Relaxed surfaces of Y2Ge2O7 (P43212)

Miller indices refer to the conventional cell with roughly a = 6.8 Å, c = 12.4 Å. A slab's termination, or an adsorbate's site, needn't be the most stable one. Unless it was free, the lattice is the bulk crystal's, which may come from another functional.

A (001) slab (8 Ge, 28 O and 8 Y atoms), relaxed in r2SCAN:
44
Lattice="6.8138 0 0 0 6.8138 0 0 0 27.9593" pbc="T T F"
O 6.711 6.451 7.478
Y 6.538 4.414 8.114
Ge 6.23 0.899 8.534
O 0.424 2.342 8.553
O 4.596 1.314 8.805
O 4.909 4.603 9.322
O 1.099 4.703 9.757
O 6.515 0.342 10.345
O 2.219 0.541 10.685
Y 1.15 2.616 10.795
Ge 1.062 6.092 10.803
Ge 4.577 4.105 10.945
Y 4.327 0.915 10.961
O 3.242 3 11.044
O 5.795 2.919 11.557
O 4.435 5.581 11.865
O 1.03 5.273 12.345
O 1.272 2.445 13.096
O 3.894 1.151 13.307
O 6.308 0.252 13.871
Ge 2.774 2.358 13.946
Y 5.945 2.44 13.875
Ge 0.633 5.764 14.013
O 3.913 3.659 14.088
Y 4.276 5.847 14.085
O 6.326 4.558 14.653
O 2.135 5.852 14.863
O 2.377 1.866 15.615
O 5.785 2.174 16.094
O 4.426 6.326 16.402
O 0.165 6.407 16.915
Ge 5.644 0.698 17.014
Y 5.893 4.322 16.999
Ge 2.345 2.685 17.157
Y 2.257 6.023 17.164
O 1.187 3.948 17.274
O 3.706 3.749 17.614
O 2.308 1.296 18.203
O 5.312 1.197 18.637
O 5.625 4.721 19.154
Ge 3.991 4.306 19.426
O 2.983 5.749 19.406
Y 3.682 1.007 19.845
O 3.509 3.044 20.482

A (101) slab (16 Ge, 56 O and 16 Y atoms), relaxed in r2SCAN:
88
Lattice="6.8138 0 0 0 14.1593 0 0 0 27.636" pbc="T T F"
O 0.984 11.965 7.769
O 4.807 11.181 8.12
O 6.26 4.509 8.455
O 5.43 7.743 8.708
Ge 6.365 11.653 8.71
Y 2.767 11.181 8.822
O 0.285 1.143 8.853
O 2.772 8.519 9.025
Y 2.307 1.205 9.247
Y 0.603 8.143 9.151
O 4.459 1.626 9.317
O 2.223 3.47 9.343
Ge 0.673 4.262 9.638
Y 4.517 3.957 9.694
O 0.361 10.329 9.69
Ge 5.808 0.586 9.824
Ge 4.113 7.682 9.795
O 5.87 12.964 9.854
O 2.689 13.272 9.937
O 1.123 5.922 10.249
O 4.059 6.035 10.48
O 6.459 3.536 10.881
O 2.918 10.744 10.926
O 0.629 8.195 11.282
O 4.413 8.403 11.444
O 5.852 0.742 11.581
O 2.273 1.131 11.583
Ge 2.509 13.441 11.665
Ge 0.954 6.609 11.899
O 3.914 3.655 11.962
Ge 4.089 10.05 12.007
Y 0.863 10.255 11.971
O 5.564 10.91 12.297
O 1.145 12.557 12.321
Ge 2.803 2.469 12.721
Y 5.989 2.573 12.821
Y 4.343 5.914 12.791
O 6.578 5.824 12.869
O 3.67 13.045 12.874
Y 5.88 13.094 12.935
O 2.28 6.7 13.027
O 1.341 3.18 13.334
O 3.003 10.05 13.402
O 3.974 1.761 13.77
O 0.567 9.082 13.866
O 6.41 0.793 14.234
O 4.748 7.663 14.302
O 5.687 4.143 14.609
Y 2.473 11.909 14.701
Y 0.936 4.929 14.845
O 3.171 5.019 14.767
Y 2.582 8.271 14.815
O 0.263 11.957 14.762
Ge 6.21 8.374 14.915
O 4.552 12.445 15.315
O 2.157 14.092 15.339
Ge 0.683 0.793 15.629
Y 4.27 0.589 15.665
Ge 4.361 4.234 15.737
O 0.507 7.188 15.674
Ge 5.916 11.561 15.971
O 5.68 9.712 16.053
O 2.446 10.101 16.055
O 1.006 2.44 16.192
O 4.036 2.648 16.354
O 6.325 0.099 16.71
O 3.052 7.307 16.755
O 0.652 4.808 17.156
O 4.529 4.921 17.387
O 6.096 11.731 17.699
Ge 0.706 3.161 17.841
Ge 2.401 10.257 17.812
O 2.463 12.039 17.782
O 3.768 0.514 17.946
Y 1.11 6.887 17.942
Ge 4.08 6.581 17.998
O 5.63 7.373 18.293
O 1.052 9.217 18.319
Y 5.714 9.638 18.389
Y 4.01 2.7 18.485
O 6.179 2.324 18.611
O 3.692 9.7 18.783
Y 6.174 13.822 18.814
O 2.023 3.1 18.928
Ge 2.958 13.349 18.926
O 2.853 6.334 19.181
O 1.4 13.821 19.516
O 4.391 13.037 19.867

A (201) slab (32 Ge, 112 O and 32 Y atoms), relaxed in r2SCAN:
176
Lattice="6.8138 0 0 0 25.7421 0 0 0 28.309" pbc="T T F"
O 6.159 6.283 7.662
O 2.532 17.057 7.935
O 2.717 13.768 7.965
O 3.989 19.68 8.055
O 0.804 25.624 8.196
Y 4.316 21.976 8.358
O 2.155 5.382 8.646
Ge 2.456 15.498 8.638
O 6.223 17.19 8.572
O 2.337 22.886 8.601
O 4.115 11.408 8.691
O 6.292 21.31 8.673
O 4.823 24.242 8.654
O 0.145 3.098 8.757
Ge 0.624 6.245 8.822
Ge 2.88 18.627 8.889
Y 4.462 5.922 8.96
Y 2.17 3.176 9.068
O 4.339 3.671 9.118
O 1.366 7.881 9.066
Ge 6.254 25.153 9.149
Ge 3.966 13.193 9.212
O 0.006 10.402 9.346
Y 0.834 12.717 9.349
O 5.674 13.522 9.254
Y 5.977 19.153 9.299
Y 2.59 24.873 9.284
O 1.44 19.435 9.395
O 4.502 8.585 9.54
Ge 5.011 10.223 9.59
O 5.345 0.885 9.729
Ge 5.645 2.624 9.743
O 1.103 14.989 9.653
O 3.736 15.137 9.806
Y 1.161 21.708 9.999
Y 5.835 15.94 10.066
O 2.482 1.328 10.2
O 6.402 5.812 10.207
O 3.865 18.055 10.233
Ge 0.893 9.029 10.253
O 3.641 21.419 10.412
O 0.331 24.216 10.42
O 2.849 12.831 10.563
O 3.873 6.063 11.202
O 6.286 20.635 11.266
O 2.198 3.601 11.435
O 6.559 8.526 11.437
O 2.233 9.424 11.357
O 4.818 10.67 11.426
O 0.582 12.092 11.41
O 6.114 17.808 11.398
O 5.819 3.035 11.461
O 2.926 24.589 11.5
Ge 4.744 21.254 11.728
Y 4.372 8.188 11.793
Y 2.183 14.899 11.781
Ge 2.418 1.81 11.856
O 6.801 14.887 12.081
Ge 2.789 5.095 12.278
Y 6.028 5.097 12.314
O 1.892 16.973 12.25
Y 2.612 11.499 12.403
Ge 6.115 11.508 12.432
Y 3.919 17.93 12.413
O 1.355 22.259 12.365
O 1.312 5.961 12.546
O 4.212 15.585 12.514
Ge 0.543 18.036 12.592
Y 0.804 24.38 12.593
O 1.12 1.021 12.746
O 4.886 22.724 12.722
Ge 4.109 24.317 12.742
O 1.578 19.454 12.763
O 4.21 20.041 12.9
O 5.55 25.295 12.865
O 5.074 12.807 13.031
O 3.629 1.66 13.063
Ge 5.491 14.584 13.147
Y 5.826 1.711 13.33
Y 1.014 8.078 13.301
O 5.707 7.165 13.443
O 3.956 4.684 13.481
O 0.182 10.504 13.537
O 2.272 13.464 13.468
Ge 1.129 21 13.505
O 3.205 7.727 13.678
O 6.471 3.824 14.149
O 6.484 17.821 14.081
O 3.077 10.585 14.228
O 3.064 24.582 14.16
O 6.612 20.679 14.631
Ge 4.536 7.407 14.804
O 5.679 14.943 14.841
O 3.589 17.903 14.772
O 0.55 23.723 14.828
O 2.3 21.241 14.866
Y 2.419 0.953 14.979
Y 4.421 20.328 15.008
O 0.222 1.005 15.246
Ge 2.084 13.822 15.162
O 1.668 15.6 15.278
O 2.143 3.112 15.444
O 0.803 8.366 15.409
O 4.985 8.952 15.546
O 4.527 1.644 15.563
Ge 0.702 4.089 15.567
O 1.479 5.683 15.587
Y 4.211 4.026 15.716
Ge 3.95 10.371 15.717
O 0.805 12.821 15.795
O 4.719 22.446 15.763
O 4.762 6.147 15.944
Y 0.512 10.477 15.896
Ge 2.709 16.899 15.877
Y 6.019 16.907 15.906
Y 2.621 23.31 15.995
Ge 6.196 23.312 16.031
O 5.299 11.434 16.059
O 3.395 13.52 16.228
Ge 5.825 0.854 16.453
Y 5.59 13.508 16.528
Y 0.966 20.219 16.516
Ge 1.337 7.153 16.581
O 6.333 3.817 16.809
O 2.412 25.371 16.848
O 2.707 10.598 16.911
O 3.989 16.315 16.899
O 1.411 17.736 16.883
O 3.152 19.88 16.872
O 5.605 24.806 16.874
O 2.879 7.771 17.043
O 5.64 18.982 16.952
O 0.466 22.343 17.107
O 6.256 15.575 17.746
O 3.737 4.19 17.889
O 0.234 6.988 17.897
O 5.889 1.336 18.109
O 0.458 10.352 18.076
Ge 4.3 19.377 18.056
O 2.995 22.594 18.102
Y 2.428 12.467 18.243
Y 4.568 6.698 18.31
O 0.329 13.269 18.503
Ge 2.239 0.04 18.566
O 1.938 1.78 18.58
O 4.51 13.417 18.656
Ge 1.604 18.184 18.719
O 1.095 19.822 18.769
O 4.846 8.972 18.914
Y 5.997 3.533 19.025
Y 2.571 9.254 19.01
Y 4.241 15.69 18.96
O 3.413 18.005 18.963
O 2.267 14.885 19.055
Ge 0.559 15.214 19.097
Ge 2.847 3.253 19.16
O 4.773 20.525 19.243
O 0.932 24.736 19.191
Y 5.577 25.231 19.241
Y 1.055 22.484 19.349
Ge 6.287 9.78 19.42
Ge 4.031 22.162 19.487
O 2.885 7.097 19.636
O 0.708 16.998 19.618
O 3.552 25.309 19.553
O 1.416 4.164 19.655
O 5.744 5.521 19.708
O 2.816 11.217 19.737
Ge 5.863 12.909 19.671
O 5.562 23.025 19.663
Y 0.909 6.431 19.951
O 4.211 2.782 20.113
O 0.582 8.727 20.254
O 6.124 14.638 20.344
O 5.939 11.35 20.374
O 2.752 22.123 20.647
